Relaxed surfaces of Sc4As3Te (Cmmm)

Miller indices refer to the conventional cell with roughly a = 7.9 Å, b = 11.2 Å, c = 3.9 Å. A slab's termination, or an adsorbate's site, needn't be the most stable one. Unless it was free, the lattice is the bulk crystal's, which may come from another functional.

A (010) slab (6 As, 8 Sc and 2 Te atoms), relaxed in RPBE with the first 8 atoms held:
16
Lattice="3.9743 0 0 0 8.0083 0 0 0 23.4557" pbc="T T F"
Te 1.987 0 5.867
As 1.987 4.004 6.08
Sc 0 2.17 6.411
Sc 0 5.838 6.411
Sc 1.987 4.004 8.913
As 0 2.002 9.017
As 0 6.006 9.017
Sc 1.987 0 9.121
As 1.987 0 11.816
Sc 0 1.836 11.847
Te 1.987 4.004 11.797
Sc 0 6.172 11.847
Sc 1.987 0 14.486
Sc 1.987 4.004 14.613
As 0 2.002 14.712
As 0 6.006 14.712

A (010) slab (6 As, 8 Sc and 2 Te atoms), relaxed in RPBE with the first 8 atoms held:
16
Lattice="3.9743 0 0 0 8.0083 0 0 0 23.4557" pbc="T T F"
As 0 2.001 6.238
As 0 6.007 6.238
Sc 1.987 4.004 6.31
Sc 1.987 0 6.454
As 1.987 0 9.121
Sc 0 1.84 9.121
Te 1.987 4.004 9.121
Sc 0 6.168 9.121
Sc 1.987 0 11.91
As 0 1.991 11.875
As 0 6.017 11.875
Sc 1.987 4.004 12.046
Sc 0 2.174 14.493
Sc 0 5.834 14.493
As 1.987 4.004 14.852
Te 1.987 0 15.068

A (010) slab with N added as an adsorbate (12 As, 1 N, 16 Sc and 4 Te atoms), relaxed in RPBE with the first 16 atoms held:
33
Lattice="7.9487 0 0 0 8.0083 0 0 0 23.4557" pbc="T T F"
Te 1.987 0 5.867
Te 5.962 0 5.867
As 1.987 4.004 6.08
As 5.962 4.004 6.08
Sc 0 2.17 6.411
Sc 3.974 2.17 6.411
Sc 0 5.838 6.411
Sc 3.974 5.838 6.411
Sc 1.987 4.004 8.913
Sc 5.962 4.004 8.913
As 0 2.002 9.017
As 3.974 2.002 9.017
As 0 6.006 9.017
As 3.974 6.006 9.017
Sc 1.987 0 9.121
Sc 5.962 0 9.121
Sc 3.974 1.854 11.846
Te 1.976 4.001 11.848
Te 5.972 4.001 11.848
Sc 0 6.165 11.81
As 2.009 7.994 11.799
As 5.94 7.994 11.799
Sc 0 1.807 11.868
Sc 3.974 6.138 11.88
Sc 2.163 0.055 14.49
Sc 5.785 0.055 14.49
As 0 1.764 14.571
As 3.974 2.06 14.729
As 3.974 5.967 14.693
As 0 6.333 14.735
Sc 1.758 4.013 14.785
Sc 6.191 4.013 14.785
N 0 4.596 15.59

A (010) slab with N added as an adsorbate (12 As, 1 N, 16 Sc and 4 Te atoms), relaxed in RPBE with the first 16 atoms held:
33
Lattice="7.9487 0 0 0 8.0083 0 0 0 23.4557" pbc="T T F"
As 0 2.001 6.238
As 3.974 2.001 6.238
As 0 6.007 6.238
As 3.974 6.007 6.238
Sc 1.987 4.004 6.31
Sc 5.962 4.004 6.31
Sc 1.987 0 6.454
Sc 5.962 0 6.454
As 1.987 0 9.121
As 5.962 0 9.121
Sc 0 1.84 9.121
Sc 3.974 1.84 9.121
Te 1.987 4.004 9.121
Te 5.962 4.004 9.121
Sc 0 6.168 9.121
Sc 3.974 6.168 9.121
Sc 1.95 0 11.909
Sc 5.991 0 11.905
As 3.963 1.971 11.854
As 7.945 2.005 11.935
As 3.963 6.037 11.854
As 7.945 6.003 11.935
Sc 1.96 4.004 12.033
Sc 5.941 4.004 12.038
Sc 4.012 2.004 14.471
Sc 4.012 6.004 14.471
Sc 7.931 2.335 14.683
As 5.722 4.004 14.736
Sc 7.931 5.674 14.683
As 2.271 4.004 14.853
Te 1.925 0 15.104
Te 6.021 0 15.137
N 0.54 4.004 15.66
